Relaxed surfaces of BiGa4As2Ge (Pmm2)

Miller indices refer to the conventional cell with roughly a = 4.1 Å, b = 8.3 Å, c = 5.8 Å. A slab's termination, or an adsorbate's site, needn't be the most stable one. Unless it was free, the lattice is the bulk crystal's, which may come from another functional.

A (011) slab (6 As, 3 Bi, 12 Ga and 3 Ge atoms), relaxed in r2SCAN with the first 10 atoms held:
24
Lattice="4.1046 0 0 0 10.0211 0 0 0 28.9996" pbc="T T F"
Bi 0 0.014 12.114
Ga 0 2.778 12.058
As 2.052 3.506 13.255
Ga 2.052 5.997 13.392
Ge 0 6.799 14.448
Ga 0 9.243 14.761
Ga 2.052 2.616 15.536
As 2.052 0.181 15.784
Bi 0 3.685 16.942
Ga 0 6.448 16.886
Ga 0 8.143 8.414
As 2.052 9.654 8.376
Ga 2.052 2.099 9.016
Ge 0 3.294 9.562
Ga 0 5.817 9.674
Ga 2.052 8.921 10.773
As 2.052 6.485 10.949
As 2.052 7.209 17.97
Ga 2.052 9.681 18.198
Ge 0 0.275 19.502
Ga 0 2.824 19.824
Ga 2.052 6.495 20.317
As 2.052 4.02 20.535
Bi 0 8.242 21.464

A (021) slab (8 As, 4 Bi, 16 Ga and 4 Ge atoms), relaxed in r2SCAN with the first 16 atoms held:
32
Lattice="4.1046 0 0 0 14.5175 0 0 0 25.5025" pbc="T T F"
Ga 2.052 3.611 10.564
Ga 0 7.674 10.563
Ga 2.052 11.154 10.75
Ga 0 0.153 10.962
As 2.052 8.759 11.45
Bi 0 5.087 11.534
Ge 0 12.262 11.479
As 2.052 1.397 11.607
Ga 2.052 8.678 13.896
Ga 0 12.741 13.895
Ga 2.052 1.703 14.083
Ga 0 5.219 14.295
Ge 0 2.811 14.812
As 2.052 13.826 14.782
As 2.052 6.464 14.94
Bi 0 10.154 14.867
Ga 0 3.017 6.83
Ga 0 9.777 7.781
Ga 2.052 13.383 7.809
Ga 2.052 6.239 7.893
Ge 0 7.425 8.03
Bi 0 0.453 8.081
As 2.052 3.84 8.081
As 2.052 11.02 8.171
Ga 2.052 7.449 17.248
Ga 2.052 14.304 17.196
Bi 0 1.762 17.388
Ge 0 8.911 17.391
Ga 0 11.244 18.145
Ga 0 4.401 18.246
As 2.052 12.471 18.78
As 2.052 5.549 18.863
